Relaxed structures from a DFT study of these cases:
- the reaction Hf* + NH3(g) → Hf(NH3)* at a top Hf atom (originally bonded to already come out onto the surface, 6.3 Å from its site, and has 6 F) on fluorinated monoclinic HfO2(-111), with 18.3 F per nm²
- the reaction Hf(NH3)* + 4 F* → Hf vacancy + HfF4(NH3)(g) at a top Hf atom (originally bonded to already come out onto the surface, 6.3 Å from its site, and has 6 F) on fluorinated monoclinic HfO2(-111), with 18.3 F per nm²
- the reaction Hf* + 4 F* → Hf vacancy + HfF4(g) at a top Hf atom (originally bonded to already come out onto the surface, 6.3 Å from its site, and has 6 F) on fluorinated monoclinic HfO2(-111), with 18.3 F per nm²
- the reaction Hf* + 4 F* + NH3(g) → Hf vacancy + HfF4(NH3)(g) at a top Hf atom (originally bonded to already come out onto the surface, 6.3 Å from its site, and has 6 F) on fluorinated monoclinic HfO2(-111), with 18.3 F per nm²
- a top Hf atom (originally bonded to already come out onto the surface, 6.3 Å from its site, and has 6 F) carrying 1 NH3 on fluorinated monoclinic HfO2(-111), with 18.3 F per nm²

They can include metastable forms and reference structures, such as a clean host or a free molecule. Learned potentials proposed many of the starting structures, and made any amorphous part.

A slab (F48H3Hf36NO48), relaxed in r2SCAN+rVV10 with the first 48 atoms held:
136
Lattice="11.8704 0 0 -4.9449 11.0328 0 0 0 30" pbc="T T F"
F 9.338 1.95 6.002
F 3.736 5.632 6
F -1.868 9.308 6
F 6.496 1.331 6.55
F 0.893 5.012 6.549
F 7.156 8.689 6.55
F 2.478 2.904 6.79
F 8.741 6.584 6.793
F 3.136 10.257 6.793
F -0.059 2.375 6.91
F 6.208 6.051 6.912
F 0.603 9.726 6.913
F 7.902 3.656 7.112
F 2.297 7.333 7.113
F -3.308 11.009 7.113
F 10.588 0.273 7.436
F 4.982 3.952 7.436
F -0.624 7.63 7.437
O 4.238 0.622 7.831
Hf 9.644 2.478 7.787
O -1.368 4.301 7.831
Hf 4.039 6.155 7.787
O 4.898 7.978 7.832
Hf -1.566 9.832 7.787
Hf 6.326 0.195 8.047
Hf 0.721 3.875 8.045
Hf 6.986 7.552 8.046
Hf 3.796 2.488 8.232
Hf -1.809 6.166 8.234
Hf 4.457 9.844 8.233
F 8.348 0.873 8.5
F 2.743 4.551 8.499
F -2.862 8.229 8.502
Hf 0.484 0.349 8.714
Hf 6.749 4.027 8.713
Hf 1.143 7.705 8.713
F 1.806 2.053 8.871
O 5.873 2.157 8.941
F 8.072 5.729 8.873
O 0.267 5.835 8.941
F 2.467 9.407 8.875
O 6.533 9.512 8.942
O -0.677 2.062 9.205
O 5.588 5.74 9.205
O -0.017 9.419 9.206
O 8.494 3.226 9.455
O 2.889 6.904 9.455
O -2.716 10.583 9.456
O 3.806 2.902 10.167
O -1.793 6.6 10.18
O 4.471 10.292 10.188
O 6.597 0.144 10.466
O 1.024 3.887 10.486
O 7.253 7.588 10.505
O 0.214 0.253 10.819
O 6.463 3.946 10.8
O 0.887 7.605 10.824
Hf 5.537 1.944 11.056
Hf -0.125 5.656 11.116
Hf 6.141 9.35 11.124
O -1.386 4.093 11.215
O 4.22 0.404 11.265
Hf -0.278 2.321 11.287
Hf 5.975 5.996 11.285
O 4.851 7.78 11.277
Hf 0.369 9.66 11.289
Hf 8.521 3.461 11.508
O 4.013 5.343 11.54
Hf 2.928 7.13 11.497
O -1.587 9.044 11.513
Hf -2.677 10.827 11.505
O 9.682 1.69 11.587
Hf 2.755 3.764 11.708
Hf -2.85 7.49 11.736
Hf 8.356 0.155 11.771
O 8.005 5.548 11.948
O 1.758 1.845 12.012
O 2.441 9.2 12.025
O 7.277 1.899 12.146
O 1.612 5.556 12.379
O -3.962 9.281 12.374
O 4.481 2.784 12.634
O -1.135 6.566 12.685
O 5.048 10.203 12.697
O 5.978 6.245 13.339
O -0.175 2.7 13.356
O 0.375 9.833 13.366
O 9.054 3.909 13.545
O 2.688 0.074 13.577
O 3.206 7.252 13.61
F 0.13 0.134 13.931
O 2.457 3.59 13.871
F 6.535 3.718 13.905
O -3.247 7.302 13.869
Hf 7.734 5.438 14.036
O 2.979 10.955 14.012
Hf 1.534 1.752 14.13
Hf 2.137 9.074 14.064
F 6.198 8.552 14.328
F 0.797 7.377 14.368
F 5.706 1.165 14.55
Hf 4.622 3.261 14.541
F -0.094 5.047 14.532
Hf 2.072 5.558 14.585
Hf -1.273 6.981 14.701
Hf -3.711 9.306 14.739
Hf 5.086 10.643 14.675
O 9.676 1.538 14.806
Hf -1.428 3.333 14.868
O 4.102 5.099 14.954
O -1.639 8.908 14.953
Hf -0.752 10.681 15.012
Hf 4.885 6.965 15.077
F 3.971 8.961 15.217
F 3.394 1.812 15.349
F 9.387 5.451 15.446
Hf 7.56 1.418 15.659
F 0.372 2.224 15.717
F 6.632 5.803 15.691
F 1.173 9.782 15.711
F -3.016 10.938 15.796
F 2.804 6.941 15.95
F 6.505 10.185 16.023
F 5.864 2.941 16.096
F 8.424 3.186 16.074
F 1.683 4.625 16.24
F 8.1 8.145 16.246
F 8.84 0.004 16.424
F -0.526 6.758 16.471
F 5.248 7.49 16.855
F -0.654 10.974 16.879
N -0.983 3.913 17.059
H -0.04 4.31 17.091
F 6.868 1.027 17.344
H -1.614 4.599 17.461
H -0.976 3.1 17.67

A slab (F48H3Hf36NO48), relaxed in r2SCAN+rVV10 with the first 48 atoms held:
136
Lattice="11.8704 0 0 -4.9449 11.0328 0 0 0 30" pbc="T T F"
F 9.338 1.95 6.002
F 3.736 5.632 6
F -1.868 9.308 6
F 6.496 1.331 6.55
F 0.893 5.012 6.549
F 7.156 8.689 6.55
F 2.478 2.904 6.79
F 8.741 6.584 6.793
F 3.136 10.257 6.793
F -0.059 2.375 6.91
F 6.208 6.051 6.912
F 0.603 9.726 6.913
F 7.902 3.656 7.112
F 2.297 7.333 7.113
F -3.308 11.009 7.113
F 10.588 0.273 7.436
F 4.982 3.952 7.436
F -0.624 7.63 7.437
O 4.238 0.622 7.831
Hf 9.644 2.478 7.787
O -1.368 4.301 7.831
Hf 4.039 6.155 7.787
O 4.898 7.978 7.832
Hf -1.566 9.832 7.787
Hf 6.326 0.195 8.047
Hf 0.721 3.875 8.045
Hf 6.986 7.552 8.046
Hf 3.796 2.488 8.232
Hf -1.809 6.166 8.234
Hf 4.457 9.844 8.233
F 8.348 0.873 8.5
F 2.743 4.551 8.499
F -2.862 8.229 8.502
Hf 0.484 0.349 8.714
Hf 6.749 4.027 8.713
Hf 1.143 7.705 8.713
F 1.806 2.053 8.871
O 5.873 2.157 8.941
F 8.072 5.729 8.873
O 0.267 5.835 8.941
F 2.467 9.407 8.875
O 6.533 9.512 8.942
O -0.677 2.062 9.205
O 5.588 5.74 9.205
O -0.017 9.419 9.206
O 8.494 3.226 9.455
O 2.889 6.904 9.455
O -2.716 10.583 9.456
O 3.81 2.873 10.177
O -1.808 6.587 10.175
O 4.463 10.238 10.203
O 6.628 0.195 10.539
O 0.997 3.877 10.473
O 7.239 7.59 10.511
O 0.208 0.248 10.823
O 6.475 3.909 10.812
O 0.861 7.589 10.808
Hf 5.522 1.956 11.088
Hf -0.137 5.664 11.115
O -1.393 4.092 11.244
Hf 6.134 9.344 11.161
O 4.232 0.408 11.303
Hf -0.297 2.309 11.271
Hf 5.958 5.987 11.289
O 4.854 7.765 11.329
Hf 0.374 9.647 11.303
O 9.623 1.693 11.415
Hf 8.543 3.482 11.509
O 3.988 5.332 11.475
Hf 2.913 7.119 11.487
O -1.597 9.04 11.48
Hf -2.678 10.816 11.508
Hf 2.733 3.779 11.694
Hf -2.862 7.493 11.73
Hf 8.398 0.122 11.787
O 7.982 5.553 11.937
O 1.767 1.848 11.991
O 2.42 9.134 12.005
O 7.26 1.92 12.385
O 1.589 5.548 12.362
O -3.968 9.288 12.385
O 4.478 2.882 12.642
O -1.172 6.558 12.673
O 5.074 10.226 12.757
O -0.221 2.583 13.346
O 5.896 6.079 13.34
O 0.315 9.692 13.361
O 2.676 0.064 13.579
O 9.031 3.961 13.565
O 3.21 7.204 13.603
O 8.575 7.283 13.844
O 2.827 10.842 13.831
O 2.427 3.607 13.856
O 9.378 1.58 14.045
F 6.507 3.653 14.03
Hf 7.711 5.456 14.043
F 0.099 0.122 14.05
Hf 1.513 1.725 14.091
Hf 2.09 8.972 14.087
F 5.452 1.085 14.219
F 0.74 7.273 14.292
F 6.173 8.378 14.256
F -0.204 4.943 14.527
Hf 7.456 1.739 14.628
Hf 4.492 3.249 14.573
Hf 2.012 5.546 14.608
Hf -1.326 6.912 14.705
Hf -3.818 9.234 14.78
Hf 4.955 10.823 14.766
Hf 10.434 3.148 14.929
O -1.722 8.833 14.974
Hf -0.805 10.582 15.007
O 4.027 5.082 15.079
Hf 4.836 6.958 15.078
F 3.946 9.066 15.236
F 3.293 1.819 15.376
F 9.283 5.501 15.521
F 0.656 2.582 15.673
F 6.569 5.782 15.696
F 1.048 9.606 15.701
F -3.041 10.829 15.835
F 8.453 3.064 15.87
F 2.704 7.086 15.876
F 10.576 1.339 16.042
F 5.853 2.578 15.988
F 6.369 9.974 15.985
F 8.193 0.477 16.072
F 1.601 4.83 16.33
F 8.024 8.042 16.261
F -0.505 6.754 16.446
F 4.382 0.062 16.82
F 5.128 7.445 16.877
N -1.073 3.902 17.078
H -0.253 4.51 17.111
H -1.847 4.408 17.496
H -0.871 3.096 17.663

A slab (F48H3Hf36NO48), relaxed in r2SCAN+rVV10 with the first 48 atoms held:
136
Lattice="11.8704 0 0 -4.9449 11.0328 0 0 0 30" pbc="T T F"
F 9.338 1.95 6.002
F 3.736 5.632 6
F -1.868 9.308 6
F 6.496 1.331 6.55
F 0.893 5.012 6.549
F 7.156 8.689 6.55
F 2.478 2.904 6.79
F 8.741 6.584 6.793
F 3.136 10.257 6.793
F -0.059 2.375 6.91
F 6.208 6.051 6.912
F 0.603 9.726 6.913
F 7.902 3.656 7.112
F 2.297 7.333 7.113
F -3.308 11.009 7.113
F 10.588 0.273 7.436
F 4.982 3.952 7.436
F -0.624 7.63 7.437
O 4.238 0.622 7.831
Hf 9.644 2.478 7.787
O -1.368 4.301 7.831
Hf 4.039 6.155 7.787
O 4.898 7.978 7.832
Hf -1.566 9.832 7.787
Hf 6.326 0.195 8.047
Hf 0.721 3.875 8.045
Hf 6.986 7.552 8.046
Hf 3.796 2.488 8.232
Hf -1.809 6.166 8.234
Hf 4.457 9.844 8.233
F 8.348 0.873 8.5
F 2.743 4.551 8.499
F -2.862 8.229 8.502
Hf 0.484 0.349 8.714
Hf 6.749 4.027 8.713
Hf 1.143 7.705 8.713
F 1.806 2.053 8.871
O 5.873 2.157 8.941
F 8.072 5.729 8.873
O 0.267 5.835 8.941
F 2.467 9.407 8.875
O 6.533 9.512 8.942
O -0.677 2.062 9.205
O 5.588 5.74 9.205
O -0.017 9.419 9.206
O 8.494 3.226 9.455
O 2.889 6.904 9.455
O -2.716 10.583 9.456
O 3.802 2.942 10.187
O -1.802 6.583 10.159
O 4.478 10.282 10.169
O 6.592 0.238 10.491
O 0.995 3.823 10.475
O 7.283 7.549 10.476
O 0.224 0.248 10.825
O 6.481 3.931 10.818
O 0.862 7.626 10.802
Hf 5.471 1.998 11.115
Hf -0.062 5.641 11.062
Hf 6.147 9.319 11.105
O 4.186 0.432 11.236
O 4.886 7.759 11.201
Hf -0.282 2.303 11.301
O -1.376 4.092 11.282
Hf 5.986 5.987 11.311
Hf 0.369 9.68 11.288
O 9.637 1.693 11.55
Hf 8.549 3.491 11.492
Hf 2.929 7.148 11.524
O -1.587 9.034 11.545
Hf -2.675 10.814 11.494
O 4.071 5.353 11.588
Hf 8.358 0.12 11.708
Hf -2.861 7.447 11.7
Hf 2.742 3.819 11.765
O 2.394 9.238 11.945
O 8.039 5.51 12.034
O 1.76 1.832 12.058
O 1.682 5.582 12.169
O 7.245 1.937 12.345
O -3.977 9.212 12.367
O -1.155 6.55 12.576
O 5.091 10.199 12.643
O 4.363 2.825 12.706
O 0.422 10.032 13.336
O -0.234 2.553 13.398
O 6.079 6.319 13.375
O 3.463 7.628 13.527
O 8.946 3.699 13.614
O -2.307 10.968 13.593
O -3.15 7.236 13.911
F 0.845 7.498 13.867
O 3.024 11.011 13.856
F 6.348 3.772 13.962
Hf 1.498 1.63 14.138
O 2.244 3.575 14.078
F 0.005 5.02 14.139
Hf 2.158 9.123 14.058
F -4.822 11.01 14.055
Hf 7.759 5.41 14.18
F 5.567 1.338 14.496
Hf -1.065 6.97 14.492
F 6.164 8.718 14.538
Hf 7.619 2.021 14.551
Hf -3.567 9.239 14.611
Hf 5.02 10.665 14.644
Hf 4.363 3.341 14.686
O 9.616 1.583 14.827
O 3.909 5.242 14.804
Hf -1.267 3.326 14.993
Hf 4.812 7.016 14.97
O -1.517 8.841 14.951
Hf -0.686 10.685 15.035
F 3.278 1.695 15.343
Hf 1.798 5.221 15.404
F -2.141 5.406 15.39
F 3.797 9.224 15.448
F 0.293 1.942 15.723
F 6.614 5.94 15.726
F 1.053 9.583 15.693
F 8 3.698 15.765
F 2.58 7.023 15.832
F -3.042 10.795 15.836
F 0.191 6.598 16.059
F 7.473 1.124 16.248
F 8.011 8.302 16.238
F 5.42 3.175 16.273
F 0.182 4.209 16.306
F 5.899 10.63 16.355
F 2.645 4.137 16.727
F 4.941 7.398 16.825
F -0.553 11.027 16.89
N 10.068 2.781 17.191
H 9.131 2.398 17.302
H 10.724 2.062 17.49
H 10.16 3.56 17.837

A slab (F48H3Hf36NO48), relaxed in r2SCAN+rVV10 with the first 48 atoms held:
136
Lattice="11.8704 0 0 -4.9449 11.0328 0 0 0 30" pbc="T T F"
F 9.338 1.95 6.002
F 3.736 5.632 6
F -1.868 9.308 6
F 6.496 1.331 6.55
F 0.893 5.012 6.549
F 7.156 8.689 6.55
F 2.478 2.904 6.79
F 8.741 6.584 6.793
F 3.136 10.257 6.793
F -0.059 2.375 6.91
F 6.208 6.051 6.912
F 0.603 9.726 6.913
F 7.902 3.656 7.112
F 2.297 7.333 7.113
F -3.308 11.009 7.113
F 10.588 0.273 7.436
F 4.982 3.952 7.436
F -0.624 7.63 7.437
O 4.238 0.622 7.831
Hf 9.644 2.478 7.787
O -1.368 4.301 7.831
Hf 4.039 6.155 7.787
O 4.898 7.978 7.832
Hf -1.566 9.832 7.787
Hf 6.326 0.195 8.047
Hf 0.721 3.875 8.045
Hf 6.986 7.552 8.046
Hf 3.796 2.488 8.232
Hf -1.809 6.166 8.234
Hf 4.457 9.844 8.233
F 8.348 0.873 8.5
F 2.743 4.551 8.499
F -2.862 8.229 8.502
Hf 0.484 0.349 8.714
Hf 6.749 4.027 8.713
Hf 1.143 7.705 8.713
F 1.806 2.053 8.871
O 5.873 2.157 8.941
F 8.072 5.729 8.873
O 0.267 5.835 8.941
F 2.467 9.407 8.875
O 6.533 9.512 8.942
O -0.677 2.062 9.205
O 5.588 5.74 9.205
O -0.017 9.419 9.206
O 8.494 3.226 9.455
O 2.889 6.904 9.455
O -2.716 10.583 9.456
O 3.804 2.942 10.187
O -1.802 6.582 10.158
O 4.476 10.279 10.17
O 6.591 0.238 10.494
O 0.995 3.826 10.474
O 7.284 7.55 10.476
O 0.222 0.246 10.824
O 6.481 3.931 10.819
O 0.862 7.626 10.801
Hf 5.469 1.998 11.119
Hf -0.06 5.64 11.06
Hf 6.148 9.321 11.107
O 4.184 0.432 11.24
O 4.886 7.761 11.206
Hf -0.286 2.304 11.296
O -1.377 4.093 11.282
Hf 5.987 5.988 11.309
Hf 0.368 9.68 11.29
O 9.633 1.693 11.542
Hf 8.547 3.489 11.494
Hf 2.929 7.151 11.524
O -1.589 9.032 11.543
Hf -2.675 10.81 11.493
O 4.073 5.356 11.587
Hf 8.358 0.12 11.71
Hf -2.861 7.445 11.699
Hf 2.747 3.822 11.766
O 2.391 9.237 11.947
O 1.756 1.833 12.043
O 8.038 5.508 12.032
O 1.683 5.585 12.17
O 7.243 1.935 12.35
O -3.98 9.208 12.373
O -1.152 6.549 12.574
O 5.099 10.207 12.648
O 4.364 2.828 12.71
O 0.413 10.027 13.339
O -0.245 2.543 13.395
O 6.086 6.325 13.374
O 3.46 7.632 13.533
O 8.946 3.699 13.615
O -2.32 10.967 13.594
O -3.147 7.227 13.91
F 0.855 7.481 13.872
O 3.022 11.004 13.853
O 2.241 3.577 14.045
F 6.349 3.766 13.977
Hf 1.495 1.638 14.113
F 0.001 5.004 14.133
Hf 2.147 9.125 14.061
F -4.812 10.995 14.11
Hf 7.76 5.404 14.176
F 5.551 1.331 14.495
Hf -1.061 6.955 14.491
Hf 7.61 2.009 14.559
F 6.157 8.722 14.556
Hf -3.559 9.222 14.614
Hf 4.357 3.333 14.699
Hf 5.012 10.656 14.653
O 9.611 1.575 14.819
O 3.914 5.238 14.774
O -1.509 8.824 14.943
Hf -1.273 3.312 15.002
Hf 4.813 7.01 14.967
Hf -0.701 10.679 15.051
F 3.256 1.691 15.338
Hf 1.8 5.211 15.378
F -2.139 5.396 15.394
F 3.781 9.223 15.459
F 0.317 1.941 15.717
F 6.609 5.912 15.724
F 1.037 9.563 15.697
F 8.029 3.666 15.779
F 2.597 6.992 15.852
F -2.964 10.727 15.869
F 0.2 6.586 16.054
F 7.462 1.087 16.237
F 8.003 8.276 16.234
F 5.433 3.163 16.274
F 0.2 4.205 16.302
F 5.854 10.671 16.39
F 2.681 4.073 16.65
F 4.959 7.402 16.819
F 4.44 0.046 16.888
N 10.121 2.697 17.193
H 10.5 1.758 17.32
H 9.129 2.65 17.407
H -1.301 3.296 17.879

A slab (F48H3Hf36NO48), relaxed in r2SCAN+rVV10 with the first 48 atoms held:
136
Lattice="11.8704 0 0 -4.9449 11.0328 0 0 0 30" pbc="T T F"
F 9.338 1.95 6.002
F 3.736 5.632 6
F -1.868 9.308 6
F 6.496 1.331 6.55
F 0.893 5.012 6.549
F 7.156 8.689 6.55
F 2.478 2.904 6.79
F 8.741 6.584 6.793
F 3.136 10.257 6.793
F -0.059 2.375 6.91
F 6.208 6.051 6.912
F 0.603 9.726 6.913
F 7.902 3.656 7.112
F 2.297 7.333 7.113
F -3.308 11.009 7.113
F 10.588 0.273 7.436
F 4.982 3.952 7.436
F -0.624 7.63 7.437
O 4.238 0.622 7.831
Hf 9.644 2.478 7.787
O -1.368 4.301 7.831
Hf 4.039 6.155 7.787
O 4.898 7.978 7.832
Hf -1.566 9.832 7.787
Hf 6.326 0.195 8.047
Hf 0.721 3.875 8.045
Hf 6.986 7.552 8.046
Hf 3.796 2.488 8.232
Hf -1.809 6.166 8.234
Hf 4.457 9.844 8.233
F 8.348 0.873 8.5
F 2.743 4.551 8.499
F -2.862 8.229 8.502
Hf 0.484 0.349 8.714
Hf 6.749 4.027 8.713
Hf 1.143 7.705 8.713
F 1.806 2.053 8.871
O 5.873 2.157 8.941
F 8.072 5.729 8.873
O 0.267 5.835 8.941
F 2.467 9.407 8.875
O 6.533 9.512 8.942
O -0.677 2.062 9.205
O 5.588 5.74 9.205
O -0.017 9.419 9.206
O 8.494 3.226 9.455
O 2.889 6.904 9.455
O -2.716 10.583 9.456
O 3.782 2.906 10.194
O -1.788 6.571 10.171
O 4.477 10.298 10.16
O 6.581 0.207 10.471
O 1.006 3.853 10.528
O 7.274 7.556 10.466
O 0.215 0.26 10.799
O 6.481 3.942 10.817
O 0.872 7.612 10.82
Hf 5.459 2.003 11.114
Hf -0.071 5.649 11.117
Hf 6.148 9.317 11.071
Hf -0.283 2.302 11.249
O 4.873 7.774 11.191
O 4.197 0.418 11.292
O -1.372 4.083 11.321
Hf 5.969 5.989 11.294
Hf 0.374 9.673 11.302
Hf 8.539 3.502 11.522
O 4.029 5.359 11.532
Hf 2.929 7.145 11.519
O -1.578 9.036 11.549
Hf -2.674 10.826 11.483
O 9.648 1.695 11.587
Hf 8.34 0.119 11.697
Hf -2.859 7.454 11.701
Hf 2.77 3.8 11.835
O 8.027 5.547 12.003
O 2.407 9.243 11.977
O 1.755 1.805 12.063
O 7.222 1.903 12.285
O 1.667 5.595 12.328
O -3.981 9.258 12.307
O -1.186 6.538 12.625
O 5.105 10.205 12.611
O 4.464 2.872 12.711
O 5.959 6.241 13.341
F -0.222 2.495 13.354
O 0.454 9.991 13.376
O 3.447 7.572 13.512
O 8.683 3.664 13.612
O -2.306 10.888 13.626
O 8.044 0.004 13.887
O -3.24 7.338 13.865
O 2.284 3.595 13.971
F 0.812 7.451 13.97
Hf 7.649 5.386 14.116
Hf 2.203 9.098 14.1
Hf 1.484 1.62 14.163
O 0.203 0.014 14.258
F -0.097 4.971 14.279
Hf 7.68 2.095 14.454
F 6.167 8.689 14.456
Hf -3.529 9.318 14.466
Hf 5.17 10.693 14.548
F 5.678 1.297 14.625
O 6.439 3.77 14.629
Hf -1.209 6.828 14.59
F 9.755 1.611 14.772
Hf 4.485 3.389 14.777
O 3.895 5.278 14.939
Hf 1.777 5.487 14.929
Hf 4.815 7.058 15.031
O -1.531 8.789 15.041
F 3.361 1.633 15.113
Hf -0.622 10.634 15.053
F 9.34 5.541 15.445
F 3.951 9.236 15.39
F 6.704 6.264 15.706
F 2.546 7.241 15.731
F 1.129 9.617 15.739
F -2.719 10.818 16.004
F 0.732 1.834 16.052
F 0.117 6.499 16.091
F 7.71 1.837 16.335
F 7.635 9.118 16.356
F 1.753 4.431 16.494
F 5.767 10.808 16.543
F 4.566 3.133 16.675
F 4.558 0.119 16.894
F 4.868 7.397 16.901
Hf 0.687 0.103 17.506
H 3.304 1.167 17.889
H 2.259 2.43 17.895
N 2.375 1.465 18.203
F -0.343 1.172 18.665
F -3.637 9.964 18.837
H 2.39 1.48 19.219

A slab (F48H3Hf36NO48), relaxed in r2SCAN+rVV10 with the first 48 atoms held:
136
Lattice="11.8704 0 0 -4.9449 11.0328 0 0 0 30" pbc="T T F"
F 9.338 1.95 6.002
F 3.736 5.632 6
F -1.868 9.308 6
F 6.496 1.331 6.55
F 0.893 5.012 6.549
F 7.156 8.689 6.55
F 2.478 2.904 6.79
F 8.741 6.584 6.793
F 3.136 10.257 6.793
F -0.059 2.375 6.91
F 6.208 6.051 6.912
F 0.603 9.726 6.913
F 7.902 3.656 7.112
F 2.297 7.333 7.113
F -3.308 11.009 7.113
F 10.588 0.273 7.436
F 4.982 3.952 7.436
F -0.624 7.63 7.437
O 4.238 0.622 7.831
Hf 9.644 2.478 7.787
O -1.368 4.301 7.831
Hf 4.039 6.155 7.787
O 4.898 7.978 7.832
Hf -1.566 9.832 7.787
Hf 6.326 0.195 8.047
Hf 0.721 3.875 8.045
Hf 6.986 7.552 8.046
Hf 3.796 2.488 8.232
Hf -1.809 6.166 8.234
Hf 4.457 9.844 8.233
F 8.348 0.873 8.5
F 2.743 4.551 8.499
F -2.862 8.229 8.502
Hf 0.484 0.349 8.714
Hf 6.749 4.027 8.713
Hf 1.143 7.705 8.713
F 1.806 2.053 8.871
O 5.873 2.157 8.941
F 8.072 5.729 8.873
O 0.267 5.835 8.941
F 2.467 9.407 8.875
O 6.533 9.512 8.942
O -0.677 2.062 9.205
O 5.588 5.74 9.205
O -0.017 9.419 9.206
O 8.494 3.226 9.455
O 2.889 6.904 9.455
O -2.716 10.583 9.456
O 3.782 2.91 10.192
O -1.784 6.574 10.171
O 4.48 10.305 10.156
O 6.58 0.208 10.464
O 1.01 3.858 10.535
O 7.273 7.552 10.46
O 0.215 0.261 10.798
O 6.478 3.942 10.816
O 0.876 7.614 10.82
Hf 5.456 2.001 11.111
Hf -0.072 5.653 11.119
Hf 6.154 9.315 11.067
Hf -0.285 2.303 11.248
O 4.873 7.775 11.179
O 4.196 0.415 11.29
O -1.375 4.086 11.31
Hf 5.973 5.992 11.293
Hf 0.377 9.673 11.297
Hf 8.538 3.506 11.52
O 4.033 5.361 11.544
Hf 2.935 7.153 11.521
Hf -2.676 10.818 11.489
O 9.648 1.697 11.595
O -1.571 9.038 11.558
Hf 8.336 0.123 11.687
Hf -2.859 7.458 11.703
Hf 2.77 3.804 11.832
O 8.029 5.543 11.997
O 2.412 9.247 11.975
O 1.755 1.804 12.062
O 7.217 1.907 12.281
O 1.67 5.604 12.343
O -3.978 9.256 12.292
O -1.175 6.543 12.626
O 5.088 10.194 12.605
O 4.451 2.851 12.711
F -0.227 2.52 13.34
O 5.98 6.286 13.334
O 0.478 10.01 13.366
O 3.459 7.589 13.515
O 8.693 3.665 13.617
O -2.29 10.914 13.657
O -3.227 7.335 13.84
O 8.05 0.025 13.879
O 2.291 3.598 13.964
F 0.817 7.475 13.967
Hf 1.481 1.618 14.14
Hf 7.653 5.392 14.116
Hf 2.217 9.114 14.104
O 0.186 0.035 14.175
F -0.098 4.983 14.287
Hf 7.678 2.107 14.446
F 6.15 8.721 14.477
Hf -3.551 9.301 14.509
Hf 5.18 10.703 14.521
F 5.656 1.312 14.648
O 6.42 3.768 14.566
Hf -1.213 6.85 14.591
F 9.753 1.61 14.83
Hf 4.468 3.386 14.765
O 3.899 5.285 14.912
Hf 1.782 5.509 14.897
Hf 4.824 7.059 15.036
O -1.515 8.822 15.016
Hf -0.623 10.645 15.01
F 3.313 1.637 15.193
F 9.338 5.555 15.443
F 3.954 9.278 15.41
F 6.655 6.18 15.713
F 2.553 7.258 15.723
F 1.152 9.685 15.737
F 0.642 2.053 15.97
F 0.125 6.522 16.083
F -3.056 10.874 16.061
F 7.858 8.614 16.241
F 7.678 1.886 16.335
F 1.797 4.476 16.488
F 5.945 10.801 16.53
F 4.606 3.162 16.67
F 4.37 0.021 16.898
F 4.866 7.411 16.902
Hf 0.58 0.618 17.586
H 3.295 1.32 17.821
H 2.464 2.729 17.765
N 2.439 1.782 18.146
F -0.466 1.802 18.6
F -3.904 10.36 18.865
H 2.522 1.874 19.155
